Relaxed structures from a DFT study of F at the coincidence interface of Ir(111) with TiN(001)

They can include metastable forms and reference structures, such as a clean host or a free molecule. Learned potentials proposed many of the starting structures, and made any amorphous part.

A periodic cell (FIr95N44Ti44), relaxed in r2SCAN with the first 38 atoms held:
184
Lattice="-2.7187 9.4178 0 -10.8748 0 0 0.2571 1.3973 22.3014" pbc="T T T"
N -5.937 3.401 18.472
N -7.629 5.966 18.516
N -6.96 10.257 18.512
N -11.836 6.86 18.606
N -2.69 9.404 18.612
N -8.371 1.734 18.723
N -9.361 8.602 18.7
Ti -6.284 1.342 18.767
Ti -10.405 1.964 18.813
N -1.811 2.458 18.809
Ti -3.92 2.897 18.772
Ti -7.946 3.894 18.773
N -10.057 4.355 18.791
Ti -1.383 4.905 18.84
N -3.48 5.051 18.765
Ti -5.589 5.459 18.767
Ti -9.641 6.406 18.839
Ti -3.129 7.415 18.84
N -5.197 7.61 18.753
Ti -7.311 8.134 18.844
Ti -11.398 8.884 18.81
Ti -4.929 9.83 18.854
Ir -3.888 4.589 20.838
Ir -7.953 2.192 20.867
Ir -2.466 2.212 20.887
Ir -9.377 4.56 20.905
Ir -5.247 6.966 20.889
Ir -9.305 9.245 20.907
Ir -5.199 2.216 21.119
Ir -6.604 4.586 21.119
Ir -7.972 6.931 21.127
Ir -6.56 9.273 21.144
Ir -10.712 6.916 21.18
Ir -2.5 6.92 21.243
Ir -12.048 9.262 21.243
Ir -3.856 9.263 21.194
Ir -10.679 2.202 21.27
Ir -1.155 4.558 21.277
Ir -8.258 2.367 0.95
Ir -9.608 9.429 0.944
Ir -5.502 2.394 0.984
Ir -2.805 2.379 1.046
Ir -9.609 4.729 1.039
Ir -6.858 4.739 0.991
Ir -4.168 4.746 1.011
Ir -8.241 7.084 1.011
Ir -5.507 7.112 1.043
Ir -6.86 9.477 1.006
Ir -10.929 2.391 1.12
Ir -1.419 4.726 1.141
Ir -10.944 7.106 1.085
Ir -2.778 7.076 1.133
Ir -4.152 9.441 1.091
Ir -12.298 9.461 1.102
Ir -6.873 1.603 3.223
Ir -4.165 1.607 3.241
Ir -8.216 3.959 3.219
Ir -5.52 3.959 3.2
Ir -6.875 6.314 3.215
Ir -8.234 8.672 3.205
Ir -9.561 1.613 3.287
Ir -1.431 1.602 3.26
Ir -10.913 3.963 3.305
Ir -2.809 3.962 3.271
Ir -12.279 6.315 3.296
Ir -9.573 6.323 3.267
Ir -4.171 6.307 3.257
Ir -10.927 8.677 3.27
Ir -5.529 8.67 3.251
Ir -2.775 8.667 3.282
Ir -2.796 0.827 5.429
Ir -4.169 3.186 5.45
Ir -4.141 7.883 5.441
Ir -10.927 0.827 5.474
Ir -8.205 0.834 5.507
Ir -5.535 0.836 5.464
Ir -9.56 3.189 5.507
Ir -6.875 3.186 5.474
Ir -1.421 3.186 5.452
Ir -10.921 5.549 5.523
Ir -8.23 5.534 5.496
Ir -5.527 5.535 5.451
Ir -2.776 5.547 5.456
Ir -12.287 7.9 5.503
Ir -9.584 7.894 5.507
Ir -6.889 7.894 5.46
Ir -2.78 2.404 7.607
Ir -4.137 4.767 7.614
Ir -1.418 4.754 7.641
Ir -5.495 7.132 7.628
Ir -4.141 9.442 7.639
Ir -6.883 9.493 7.603
Ir -10.937 2.378 7.652
Ir -5.516 2.414 7.681
Ir -6.869 4.752 7.69
Ir -8.229 7.097 7.711
Ir -2.784 7.144 7.696
Ir -12.305 9.473 7.71
Ir -8.185 2.419 7.777
Ir -9.557 4.772 7.8
Ir -10.945 7.133 7.805
Ir -9.586 9.461 7.767
Ir -4.13 1.583 9.823
Ir -1.509 1.638 9.767
Ir -9.496 1.664 9.821
Ir -2.754 3.954 9.834
Ir -4.165 6.311 9.827
Ir -5.575 8.652 9.807
Ir -10.992 3.923 9.879
Ir -5.448 4.001 9.854
Ir -12.366 6.284 9.861
Ir -6.826 6.325 9.866
Ir -8.207 8.682 9.908
Ir -10.96 8.679 10.071
Ir -6.792 1.612 10.215
Ir -8.192 3.961 10.233
Ir -9.617 6.311 10.237
F -2.887 9.43 10.614
Ti -1.728 2.654 12.149
Ti -3.434 5.123 12.104
Ti -5.175 7.555 12.105
N -6.342 1.274 12.317
Ti -8.488 1.658 12.307
Ti -5.851 3.343 12.271
Ti -10.188 4.236 12.278
Ti -7.634 5.961 12.28
Ti -11.898 6.871 12.269
Ti -9.372 8.528 12.257
N -11.509 8.945 12.286
Ti -6.799 10.078 12.253
N -8.061 3.834 12.363
N -9.757 6.387 12.363
N -10.562 2.112 12.539
N -3.809 2.994 12.544
N -3.1 7.287 12.54
N -7.243 8.043 12.52
Ti -2.814 9.376 12.526
N -4.802 9.767 12.527
N -1.375 4.685 12.592
N -5.525 5.508 12.554
Ti -6.3 1.261 14.423
N -5.928 3.387 14.427
Ti -8.059 3.829 14.444
N -7.658 5.951 14.443
N -9.392 8.537 14.431
N -6.916 10.238 14.428
N -8.415 1.687 14.456
Ti -10.54 2.149 14.54
Ti -3.769 2.949 14.463
N -10.139 4.265 14.512
Ti -1.357 4.725 14.528
Ti -5.533 5.519 14.472
Ti -9.766 6.386 14.467
N -11.863 6.828 14.471
Ti -3.1 7.223 14.529
Ti -7.285 8.092 14.467
Ti -11.473 8.947 14.503
N -2.721 9.389 14.532
Ti -4.839 9.813 14.525
N -1.736 2.536 14.577
N -3.449 5.11 14.572
N -5.181 7.654 14.561
Ti -5.928 3.383 16.539
N -6.31 1.267 16.562
Ti -8.392 1.685 16.571
N -3.82 2.972 16.632
N -8.038 3.831 16.578
N -5.542 5.537 16.632
Ti -7.669 6.01 16.577
N -9.746 6.417 16.607
Ti -11.822 6.868 16.611
N -7.283 8.105 16.632
Ti -9.376 8.572 16.566
N -11.466 8.978 16.625
Ti -2.729 9.397 16.598
Ti -6.916 10.203 16.575
N -10.509 2.14 16.698
Ti -1.727 2.552 16.744
Ti -10.134 4.251 16.682
N -1.348 4.675 16.721
Ti -3.447 5.113 16.694
N -3.095 7.245 16.679
Ti -5.195 7.659 16.661
N -4.828 9.804 16.675

A periodic cell (FIr95N44Ti44), relaxed in r2SCAN with the first 38 atoms held:
184
Lattice="-2.7187 9.4178 0 -10.8748 0 0 0.2571 1.3973 22.3014" pbc="T T T"
N -5.937 3.401 18.472
N -7.629 5.966 18.516
N -6.96 10.257 18.512
N -11.836 6.86 18.606
N -2.69 9.404 18.612
N -8.371 1.734 18.723
N -9.361 8.602 18.7
Ti -6.284 1.342 18.767
Ti -10.405 1.964 18.813
N -1.811 2.458 18.809
Ti -3.92 2.897 18.772
Ti -7.946 3.894 18.773
N -10.057 4.355 18.791
Ti -1.383 4.905 18.84
N -3.48 5.051 18.765
Ti -5.589 5.459 18.767
Ti -9.641 6.406 18.839
Ti -3.129 7.415 18.84
N -5.197 7.61 18.753
Ti -7.311 8.134 18.844
Ti -11.398 8.884 18.81
Ti -4.929 9.83 18.854
Ir -3.888 4.589 20.838
Ir -7.953 2.192 20.867
Ir -2.466 2.212 20.887
Ir -9.377 4.56 20.905
Ir -5.247 6.966 20.889
Ir -9.305 9.245 20.907
Ir -5.199 2.216 21.119
Ir -6.604 4.586 21.119
Ir -7.972 6.931 21.127
Ir -6.56 9.273 21.144
Ir -10.712 6.916 21.18
Ir -2.5 6.92 21.243
Ir -12.048 9.262 21.243
Ir -3.856 9.263 21.194
Ir -10.679 2.202 21.27
Ir -1.155 4.558 21.277
Ir -8.258 2.361 0.947
Ir -9.609 9.421 0.939
Ir -5.502 2.389 0.98
Ir -2.81 2.365 1.036
Ir -9.607 4.72 1.029
Ir -6.866 4.729 0.994
Ir -4.169 4.737 1.032
Ir -8.245 7.078 1.016
Ir -5.516 7.1 1.044
Ir -6.866 9.47 1.008
Ir -10.933 2.381 1.115
Ir -1.42 4.719 1.133
Ir -10.946 7.102 1.088
Ir -2.784 7.077 1.143
Ir -4.157 9.435 1.088
Ir -12.298 9.455 1.098
Ir -6.869 1.59 3.213
Ir -4.174 1.595 3.237
Ir -8.231 3.942 3.232
Ir -5.539 3.942 3.22
Ir -2.826 3.943 3.25
Ir -6.885 6.299 3.219
Ir -8.237 8.661 3.209
Ir -9.562 1.579 3.263
Ir -1.438 1.588 3.257
Ir -10.944 3.967 3.276
Ir -12.291 6.302 3.298
Ir -9.581 6.316 3.273
Ir -4.184 6.292 3.266
Ir -2.78 8.648 3.279
Ir -10.931 8.666 3.276
Ir -5.537 8.655 3.254
Ir -9.608 3.153 5.346
Ir -2.776 0.825 5.444
Ir -1.435 3.172 5.449
Ir -2.784 5.522 5.45
Ir -4.15 7.875 5.431
Ir -10.939 0.82 5.47
Ir -8.23 0.834 5.537
Ir -5.534 0.826 5.467
Ir -6.907 3.164 5.515
Ir -4.162 3.169 5.451
Ir -10.927 5.514 5.533
Ir -8.25 5.502 5.519
Ir -5.545 5.509 5.463
Ir -12.29 7.902 5.507
Ir -9.583 7.878 5.5
Ir -6.893 7.886 5.459
F -10.042 2.901 7.415
Ir -2.713 2.401 7.612
Ir -4.136 4.758 7.617
Ir -1.437 4.77 7.649
Ir -5.513 7.119 7.615
Ir -2.794 7.113 7.637
Ir -6.848 9.488 7.631
Ir -4.126 9.451 7.614
Ir -5.461 2.4 7.684
Ir -6.877 4.733 7.706
Ir -8.207 7.111 7.706
Ir -9.544 9.424 7.748
Ir -12.284 9.46 7.731
Ir -10.944 7.151 7.792
Ir -8.033 2.294 7.976
Ir -9.58 4.942 7.962
Ir -1.34 1.661 9.733
Ir -4.081 1.588 9.845
Ir -2.746 3.943 9.814
Ir -4.157 6.319 9.828
Ir -5.528 8.645 9.83
Ir -2.844 8.69 9.843
Ir -9.648 1.608 9.925
Ir -10.982 3.904 9.878
Ir -5.44 3.971 9.863
Ir -12.382 6.308 9.877
Ir -6.827 6.325 9.876
Ir -8.193 8.675 9.912
Ir -11.013 8.665 10.188
Ir -6.778 1.596 10.266
Ir -8.223 3.93 10.255
Ir -9.595 6.298 10.336
Ti -1.779 2.627 12.1
Ti -3.437 5.113 12.099
Ti -5.138 7.56 12.132
N -6.309 1.266 12.349
Ti -8.462 1.68 12.289
Ti -5.845 3.349 12.279
Ti -10.219 4.215 12.303
Ti -7.611 5.976 12.297
Ti -11.928 6.884 12.297
Ti -9.353 8.526 12.275
N -11.472 8.956 12.338
Ti -2.805 9.518 12.341
Ti -6.819 10.088 12.252
N -8.063 3.842 12.382
N -9.757 6.409 12.409
N -10.558 2.162 12.54
N -7.23 8.038 12.53
N -4.804 9.831 12.528
N -3.821 2.997 12.554
N -1.381 4.674 12.593
N -5.517 5.521 12.564
N -3.086 7.223 12.576
Ti -6.304 1.265 14.433
N -8.406 1.695 14.45
N -5.925 3.394 14.435
Ti -8.06 3.839 14.45
N -9.383 8.545 14.446
N -6.907 10.238 14.436
Ti -10.543 2.121 14.547
Ti -3.761 2.931 14.476
N -10.14 4.273 14.52
Ti -1.369 4.729 14.535
Ti -5.513 5.504 14.484
N -7.651 5.952 14.454
Ti -9.763 6.392 14.456
N -11.863 6.832 14.478
Ti -3.096 7.295 14.505
N -5.168 7.673 14.548
Ti -7.266 8.107 14.478
Ti -11.483 8.96 14.489
N -2.716 9.4 14.475
Ti -4.813 9.818 14.506
N -1.736 2.538 14.59
N -3.448 5.106 14.591
Ti -5.927 3.38 16.543
N -6.307 1.267 16.568
Ti -8.394 1.685 16.575
N -3.82 2.973 16.636
N -8.037 3.831 16.579
N -5.539 5.545 16.633
Ti -7.663 6.024 16.579
N -9.745 6.423 16.605
Ti -11.827 6.878 16.614
N -7.279 8.106 16.636
Ti -9.374 8.576 16.574
N -11.467 8.984 16.618
Ti -2.726 9.413 16.611
Ti -6.911 10.2 16.58
N -10.507 2.141 16.699
Ti -1.723 2.554 16.743
Ti -10.136 4.245 16.679
N -1.347 4.678 16.72
Ti -3.443 5.12 16.692
N -3.092 7.25 16.684
Ti -5.186 7.659 16.663
N -4.822 9.808 16.674

A periodic cell (FIr95N44Ti44), relaxed in r2SCAN with the first 38 atoms held:
184
Lattice="-2.7187 9.4178 0 -10.8748 0 0 0.2571 1.3973 22.3014" pbc="T T T"
N -5.937 3.401 18.472
N -7.629 5.966 18.516
N -6.96 10.257 18.512
N -11.836 6.86 18.606
N -2.69 9.404 18.612
N -8.371 1.734 18.723
N -9.361 8.602 18.7
Ti -6.284 1.342 18.767
Ti -10.405 1.964 18.813
N -1.811 2.458 18.809
Ti -3.92 2.897 18.772
Ti -7.946 3.894 18.773
N -10.057 4.355 18.791
Ti -1.383 4.905 18.84
N -3.48 5.051 18.765
Ti -5.589 5.459 18.767
Ti -9.641 6.406 18.839
Ti -3.129 7.415 18.84
N -5.197 7.61 18.753
Ti -7.311 8.134 18.844
Ti -11.398 8.884 18.81
Ti -4.929 9.83 18.854
Ir -3.888 4.589 20.838
Ir -7.953 2.192 20.867
Ir -2.466 2.212 20.887
Ir -9.377 4.56 20.905
Ir -5.247 6.966 20.889
Ir -9.305 9.245 20.907
Ir -5.199 2.216 21.119
Ir -6.604 4.586 21.119
Ir -7.972 6.931 21.127
Ir -6.56 9.273 21.144
Ir -10.712 6.916 21.18
Ir -2.5 6.92 21.243
Ir -12.048 9.262 21.243
Ir -3.856 9.263 21.194
Ir -10.679 2.202 21.27
Ir -1.155 4.558 21.277
Ir -8.263 2.357 0.945
Ir -9.612 9.416 0.934
Ir -5.506 2.388 0.978
Ir -2.811 2.365 1.038
Ir -9.611 4.716 1.04
Ir -6.863 4.729 0.99
Ir -4.176 4.733 1.005
Ir -8.247 7.074 1.011
Ir -5.52 7.099 1.047
Ir -6.866 9.47 1.003
Ir -10.934 2.379 1.117
Ir -1.424 4.713 1.135
Ir -10.948 7.094 1.084
Ir -2.779 7.059 1.135
Ir -4.159 9.43 1.088
Ir -12.302 9.457 1.109
Ir -6.875 1.588 3.204
Ir -4.181 1.594 3.232
Ir -8.224 3.939 3.22
Ir -5.53 3.944 3.212
Ir -6.887 6.297 3.217
Ir -8.241 8.659 3.201
Ir -5.536 8.656 3.249
Ir -9.563 1.596 3.285
Ir -1.438 1.588 3.257
Ir -10.918 3.95 3.304
Ir -2.814 3.935 3.256
Ir -12.291 6.297 3.289
Ir -9.58 6.303 3.264
Ir -4.184 6.291 3.252
Ir -2.784 8.649 3.269
Ir -10.93 8.659 3.272
Ir -10.933 0.813 5.45
Ir -2.802 0.81 5.425
Ir -4.18 3.161 5.444
Ir -5.545 5.521 5.446
Ir -2.79 5.515 5.429
Ir -6.901 7.878 5.446
Ir -4.158 7.86 5.428
Ir -8.214 0.808 5.502
Ir -5.543 0.814 5.465
Ir -9.569 3.173 5.516
Ir -6.907 3.172 5.494
Ir -1.413 3.173 5.46
Ir -10.931 5.518 5.524
Ir -8.255 5.502 5.509
Ir -9.589 7.843 5.519
Ir -12.292 7.88 5.483
Ir -10.952 2.348 7.62
Ir -2.785 2.365 7.62
Ir -4.163 4.74 7.617
Ir -1.482 4.747 7.621
Ir -5.535 7.11 7.618
Ir -2.796 7.088 7.622
Ir -4.154 9.434 7.608
Ir -6.884 9.464 7.623
Ir -5.516 2.395 7.692
Ir -6.865 4.716 7.692
Ir -8.249 7.099 7.712
Ir -12.298 9.454 7.689
Ir -8.184 2.37 7.781
Ir -10.954 7.126 7.759
Ir -9.587 9.443 7.766
F -9.594 4.761 8.328
Ir -10.907 3.967 9.74
Ir -4.098 1.584 9.841
Ir -1.383 1.604 9.822
Ir -2.735 3.953 9.839
Ir -12.344 6.292 9.839
Ir -6.858 6.298 9.832
Ir -4.15 6.312 9.826
Ir -5.524 8.653 9.822
Ir -2.833 8.666 9.843
Ir -9.585 1.606 9.866
Ir -5.437 3.963 9.852
Ir -8.191 8.666 9.893
Ir -6.781 1.565 10.196
Ir -11.019 8.675 10.168
Ir -8.14 3.912 10.405
Ir -9.564 6.391 10.405
Ti -1.758 2.665 12.097
Ti -3.446 5.12 12.102
Ti -5.132 7.569 12.12
N -6.33 1.277 12.329
Ti -8.466 1.675 12.287
Ti -5.834 3.333 12.285
Ti -10.238 4.216 12.306
Ti -7.605 5.98 12.332
Ti -11.939 6.892 12.302
Ti -9.355 8.545 12.259
N -11.475 8.96 12.337
Ti -2.809 9.549 12.272
Ti -6.809 10.091 12.255
N -8.062 3.842 12.433
N -9.767 6.385 12.434
N -7.23 8.044 12.528
N -4.806 9.822 12.539
N -10.575 2.196 12.557
N -3.819 3.005 12.56
N -1.374 4.689 12.595
N -5.523 5.529 12.561
N -3.083 7.221 12.571
Ti -6.306 1.264 14.446
N -5.92 3.394 14.439
Ti -8.061 3.837 14.439
N -9.387 8.548 14.442
N -6.906 10.243 14.435
N -8.412 1.697 14.458
Ti -10.537 2.115 14.547
Ti -3.757 2.928 14.479
N -10.141 4.28 14.53
Ti -1.373 4.746 14.545
Ti -5.506 5.502 14.487
N -7.648 5.961 14.463
Ti -9.765 6.41 14.451
N -11.865 6.838 14.478
Ti -3.101 7.31 14.503
N -5.168 7.676 14.549
Ti -7.257 8.111 14.479
Ti -11.494 8.962 14.492
N -2.715 9.409 14.468
Ti -4.807 9.827 14.505
N -1.738 2.544 14.597
N -3.448 5.11 14.59
Ti -5.925 3.377 16.543
N -6.308 1.268 16.572
Ti -8.394 1.683 16.582
N -3.821 2.975 16.637
N -8.038 3.832 16.576
N -5.539 5.547 16.634
Ti -7.662 6.026 16.582
N -9.745 6.424 16.604
Ti -11.831 6.882 16.614
N -7.28 8.109 16.635
Ti -9.371 8.585 16.577
N -11.469 8.988 16.618
Ti -2.73 9.41 16.621
Ti -6.914 10.199 16.581
N -10.509 2.145 16.701
Ti -1.723 2.558 16.746
Ti -10.141 4.247 16.69
N -1.346 4.68 16.722
Ti -3.445 5.126 16.693
N -3.092 7.254 16.681
Ti -5.184 7.663 16.664
N -4.821 9.808 16.675

A periodic cell (FIr96N44Ti44), relaxed in r2SCAN with the first 38 atoms held:
185
Lattice="-2.7187 9.4178 0 -10.8748 0 0 0.2571 1.3973 22.3014" pbc="T T T"
N -5.937 3.401 18.472
N -7.629 5.966 18.516
N -6.96 10.257 18.512
N -11.836 6.86 18.606
N -2.69 9.404 18.612
N -8.371 1.734 18.723
N -9.361 8.602 18.7
Ti -6.284 1.342 18.767
Ti -10.405 1.964 18.813
N -1.811 2.458 18.809
Ti -3.92 2.897 18.772
Ti -7.946 3.894 18.773
N -10.057 4.355 18.791
Ti -1.383 4.905 18.84
N -3.48 5.051 18.765
Ti -5.589 5.459 18.767
Ti -9.641 6.406 18.839
Ti -3.129 7.415 18.84
N -5.197 7.61 18.753
Ti -7.311 8.134 18.844
Ti -11.398 8.884 18.81
Ti -4.929 9.83 18.854
Ir -3.888 4.589 20.838
Ir -7.953 2.192 20.867
Ir -2.466 2.212 20.887
Ir -9.377 4.56 20.905
Ir -5.247 6.966 20.889
Ir -9.305 9.245 20.907
Ir -5.199 2.216 21.119
Ir -6.604 4.586 21.119
Ir -7.972 6.931 21.127
Ir -6.56 9.273 21.144
Ir -10.712 6.916 21.18
Ir -2.5 6.92 21.243
Ir -12.048 9.262 21.243
Ir -3.856 9.263 21.194
Ir -10.679 2.202 21.27
Ir -1.155 4.558 21.277
Ir -8.269 2.352 0.936
Ir -9.618 9.412 0.926
Ir -5.511 2.382 0.972
Ir -2.814 2.356 1.029
Ir -9.615 4.71 1.03
Ir -6.867 4.726 0.985
Ir -4.178 4.727 0.997
Ir -8.25 7.07 1.006
Ir -5.515 7.093 1.034
Ir -6.869 9.461 0.996
Ir -10.937 2.374 1.119
Ir -1.425 4.709 1.132
Ir -10.951 7.09 1.08
Ir -2.786 7.059 1.126
Ir -12.304 9.447 1.1
Ir -4.159 9.426 1.084
Ir -6.879 1.584 3.18
Ir -4.188 1.583 3.215
Ir -8.226 3.933 3.205
Ir -5.534 3.931 3.198
Ir -2.82 3.92 3.239
Ir -6.888 6.291 3.202
Ir -4.182 6.277 3.243
Ir -5.542 8.643 3.236
Ir -8.247 8.651 3.19
Ir -9.567 1.593 3.281
Ir -1.442 1.577 3.252
Ir -10.924 3.941 3.299
Ir -12.29 6.287 3.284
Ir -9.582 6.297 3.253
Ir -2.784 8.643 3.266
Ir -10.935 8.654 3.264
Ir -10.935 0.807 5.447
Ir -5.548 0.805 5.449
Ir -2.814 0.798 5.403
Ir -4.18 3.15 5.425
Ir -1.432 3.16 5.441
Ir -5.551 5.5 5.426
Ir -2.789 5.502 5.422
Ir -6.913 7.862 5.434
Ir -4.16 7.851 5.406
Ir -8.213 0.803 5.49
Ir -6.894 3.148 5.461
Ir -9.571 3.158 5.506
Ir -10.928 5.518 5.508
Ir -8.244 5.501 5.483
Ir -12.289 7.87 5.475
Ir -9.596 7.861 5.495
Ir -10.95 2.379 7.639
Ir -2.803 2.358 7.587
Ir -4.165 4.717 7.58
Ir -1.434 4.724 7.63
Ir -5.537 7.079 7.584
Ir -2.804 7.058 7.595
Ir -4.184 9.421 7.554
Ir -6.902 9.452 7.593
Ir -5.528 2.378 7.665
Ir -6.883 4.707 7.681
Ir -8.247 7.063 7.702
Ir -12.305 9.434 7.673
Ir -8.203 2.365 7.782
Ir -9.562 4.729 7.794
Ir -10.939 7.085 7.79
Ir -9.597 9.423 7.757
Ir -2.846 8.641 9.663
Ir -4.13 1.551 9.819
Ir -1.425 1.577 9.782
Ir -5.475 3.931 9.846
Ir -2.783 3.917 9.793
Ir -4.201 6.266 9.775
Ir -5.59 8.621 9.755
Ir -9.635 1.538 9.878
Ir -11.009 3.904 9.853
Ir -6.855 6.289 9.864
Ir -1.525 6.262 9.855
Ir -8.227 8.627 9.902
Ir -6.82 1.533 10.172
Ir -8.251 3.891 10.212
Ir -9.645 6.274 10.238
Ir -11.059 8.627 10.185
F -3.572 8.48 11.569
Ti -3.47 4.999 12.039
Ti -1.77 2.723 12.057
Ti -5.189 7.36 12.169
Ti -4.061 0.77 12.256
N -6.325 1.286 12.315
Ti -8.424 1.8 12.262
Ti -5.899 3.347 12.291
Ti -10.179 4.281 12.296
Ti -7.671 5.944 12.269
Ti -11.939 6.756 12.331
Ti -9.394 8.562 12.259
N -11.521 8.952 12.32
N -8.04 3.865 12.368
N -9.756 6.411 12.377
N -7.208 8.051 12.505
Ti -2.705 9.893 12.468
N -2.093 0.802 12.617
N -10.535 2.329 12.602
N -3.83 2.991 12.582
N -1.359 4.679 12.625
N -5.547 5.469 12.555
N -3.054 6.743 12.734
Ti -6.305 1.266 14.444
N -5.931 3.393 14.444
Ti -7.243 8.124 14.426
N -9.387 8.554 14.43
Ti -11.507 8.979 14.435
N -8.394 1.721 14.461
Ti -3.766 2.987 14.514
Ti -8.06 3.854 14.499
Ti -5.555 5.478 14.521
N -7.654 5.961 14.454
Ti -9.758 6.413 14.484
N -11.841 6.835 14.504
Ti -3.098 7.218 14.514
N -5.156 7.688 14.499
N -2.714 9.435 14.456
Ti -4.796 9.854 14.492
N -6.922 10.249 14.455
Ti -10.52 2.222 14.637
N -10.127 4.317 14.551
Ti -1.346 4.695 14.587
N -1.723 2.603 14.686
N -3.461 5.04 14.693
Ti -5.947 3.366 16.543
N -6.307 1.27 16.574
Ti -8.394 1.677 16.585
N -8.033 3.836 16.595
N -5.543 5.554 16.64
Ti -7.659 6.061 16.583
N -9.74 6.439 16.615
Ti -11.823 6.893 16.619
Ti -5.183 7.659 16.649
N -7.277 8.114 16.62
Ti -9.376 8.598 16.565
N -11.467 8.988 16.602
Ti -2.72 9.432 16.598
Ti -6.894 10.195 16.583
N -10.503 2.15 16.732
N -3.822 2.962 16.659
Ti -10.119 4.252 16.695
N -1.344 4.692 16.745
Ti -3.45 5.133 16.712
N -3.094 7.249 16.685
N -4.82 9.822 16.675
Ti -1.726 2.56 16.768

A slab (FIr96N44Ti44), relaxed in r2SCAN with the first 38 atoms held:
185
Lattice="-2.7187 9.4178 0 -10.8748 0 0 0 0 32.82" pbc="T T F"
N -5.937 3.401 12.62
N -4.242 0.839 12.66
N -7.629 5.966 12.664
N -11.836 6.86 12.755
N -9.361 8.602 12.848
N -13.565 9.404 12.761
Ti -6.284 1.342 12.916
N -8.371 1.734 12.872
Ti -3.92 2.897 12.92
Ti -7.946 3.894 12.921
N -10.057 4.355 12.94
N -3.48 5.051 12.913
Ti -5.589 5.459 12.915
N -5.197 7.61 12.901
Ti -2.211 0.412 13.002
Ti -10.405 1.964 12.961
N -1.811 2.458 12.957
Ti -12.258 4.905 12.988
Ti -9.641 6.406 12.987
Ti -3.129 7.415 12.988
Ti -7.311 8.134 12.992
Ti -11.398 8.884 12.959
Ir -7.953 2.192 15.015
Ir -2.466 2.212 15.036
Ir -3.888 4.589 14.987
Ir -5.247 6.966 15.037
Ir -9.377 4.56 15.053
Ir -9.305 9.245 15.056
Ir -5.199 2.216 15.267
Ir -6.604 4.586 15.267
Ir -10.712 6.916 15.329
Ir -7.972 6.931 15.275
Ir -6.56 9.273 15.293
Ir -3.856 9.263 15.343
Ir -10.679 2.202 15.418
Ir -12.03 4.558 15.425
Ir -2.5 6.92 15.391
Ir -12.048 9.262 15.391
F -7.667 5.976 4.553
Ti -7.663 5.972 6.372
N -2.088 0.418 6.538
N -6.298 1.271 6.511
N -3.809 2.981 6.524
N -8.038 3.82 6.543
N -5.532 5.542 6.539
N -3.081 7.26 6.543
N -7.28 8.137 6.537
N -11.494 8.977 6.533
N -10.504 2.129 6.556
Ti -5.931 3.426 6.641
N -12.224 4.691 6.559
N -9.778 6.407 6.557
Ti -4.185 0.86 6.654
Ti -8.406 1.688 6.689
Ti -1.71 2.556 6.711
Ti -10.133 4.273 6.704
Ti -3.431 5.104 6.701
Ti -11.871 6.84 6.689
Ti -5.182 7.674 6.68
Ti -9.38 8.535 6.67
Ti -2.719 9.411 6.689
N -4.196 0.838 8.608
Ti -6.3 1.265 8.637
N -5.925 3.41 8.59
Ti -8.023 3.883 8.644
Ti -5.581 5.56 8.64
N -7.655 5.978 8.581
N -11.853 6.83 8.647
Ti -7.288 8.078 8.634
N -9.383 8.544 8.641
Ti -2.099 0.414 8.669
N -8.399 1.701 8.657
Ti -10.499 2.123 8.704
N -1.718 2.554 8.704
Ti -3.814 2.992 8.655
N -10.129 4.268 8.689
Ti -12.223 4.691 8.709
N -3.454 5.128 8.68
Ti -9.722 6.408 8.658
Ti -3.09 7.262 8.683
N -5.185 7.693 8.659
Ti -11.487 8.964 8.673
N -2.714 9.399 8.651
Ti -4.193 0.837 10.707
Ti -8.387 1.697 10.729
Ti -5.93 3.42 10.673
Ti -7.658 6.002 10.733
Ti -11.853 6.859 10.746
Ti -5.193 7.663 10.745
Ti -9.363 8.555 10.716
Ti -2.728 9.403 10.75
N -2.101 0.4 10.814
N -6.307 1.268 10.756
N -10.501 2.134 10.847
Ti -1.729 2.541 10.841
N -3.816 2.977 10.779
N -8.037 3.843 10.769
Ti -10.122 4.281 10.803
Ti -3.445 5.097 10.774
N -5.547 5.551 10.767
N -9.743 6.417 10.797
N -3.093 7.261 10.82
N -7.281 8.113 10.779
N -11.47 8.981 10.8
N -12.223 4.69 10.859
Ir -6.646 1.391 17.388
Ir -8.015 3.748 17.401
Ir -5.256 3.779 17.438
Ir -3.898 1.443 17.46
Ir -1.196 1.41 17.539
Ir -2.565 3.76 17.489
Ir -9.367 6.104 17.483
Ir -6.615 6.12 17.451
Ir -3.927 6.129 17.463
Ir -10.705 8.484 17.534
Ir -7.994 8.465 17.47
Ir -5.261 8.494 17.497
Ir -9.34 1.422 17.555
Ir -10.692 3.767 17.575
Ir -12.056 6.107 17.588
Ir -2.542 8.459 17.58
Ir -10.703 0.629 19.729
Ir -7.972 0.631 19.715
Ir -5.27 0.632 19.658
Ir -2.564 0.63 19.71
Ir -9.327 2.984 19.737
Ir -6.627 2.978 19.653
Ir -3.924 2.984 19.694
Ir -1.2 2.981 19.717
Ir -10.688 5.336 19.749
Ir -7.979 5.33 19.666
Ir -5.276 5.333 19.681
Ir -2.57 5.331 19.715
Ir -12.053 7.689 19.743
Ir -9.335 7.691 19.702
Ir -6.629 7.693 19.676
Ir -3.928 7.685 19.715
Ir -10.707 2.203 21.94
Ir -7.979 2.2 21.933
Ir -5.274 2.2 21.923
Ir -2.556 2.197 21.925
Ir -6.626 4.547 21.927
Ir -12.069 4.555 21.942
Ir -9.338 4.553 21.94
Ir -3.917 4.552 21.926
Ir -10.7 6.908 21.948
Ir -7.985 6.9 21.931
Ir -5.277 6.905 21.921
Ir -2.55 6.902 21.937
Ir -12.063 9.266 21.941
Ir -9.339 9.26 21.927
Ir -6.634 9.263 21.922
Ir -3.911 9.258 21.93
Ir -9.346 1.412 24.144
Ir -6.627 1.409 24.139
Ir -3.917 1.41 24.134
Ir -1.197 1.412 24.134
Ir -10.707 3.766 24.143
Ir -7.985 3.764 24.147
Ir -5.273 3.762 24.143
Ir -2.558 3.765 24.14
Ir -12.069 6.121 24.147
Ir -9.344 6.119 24.149
Ir -6.63 6.116 24.136
Ir -3.917 6.119 24.139
Ir -10.703 8.477 24.145
Ir -7.989 8.472 24.136
Ir -5.277 8.473 24.133
Ir -2.554 8.475 24.135
Ir -10.712 0.626 26.307
Ir -7.989 0.626 26.315
Ir -5.272 0.619 26.312
Ir -2.555 0.626 26.305
Ir -9.349 2.98 26.315
Ir -6.631 2.975 26.318
Ir -3.915 2.976 26.31
Ir -1.196 2.98 26.308
Ir -10.71 5.335 26.312
Ir -7.989 5.332 26.317
Ir -5.273 5.33 26.311
Ir -2.554 5.336 26.311
Ir -12.071 7.69 26.309
Ir -9.347 7.69 26.316
Ir -6.632 7.683 26.309
Ir -3.916 7.691 26.306
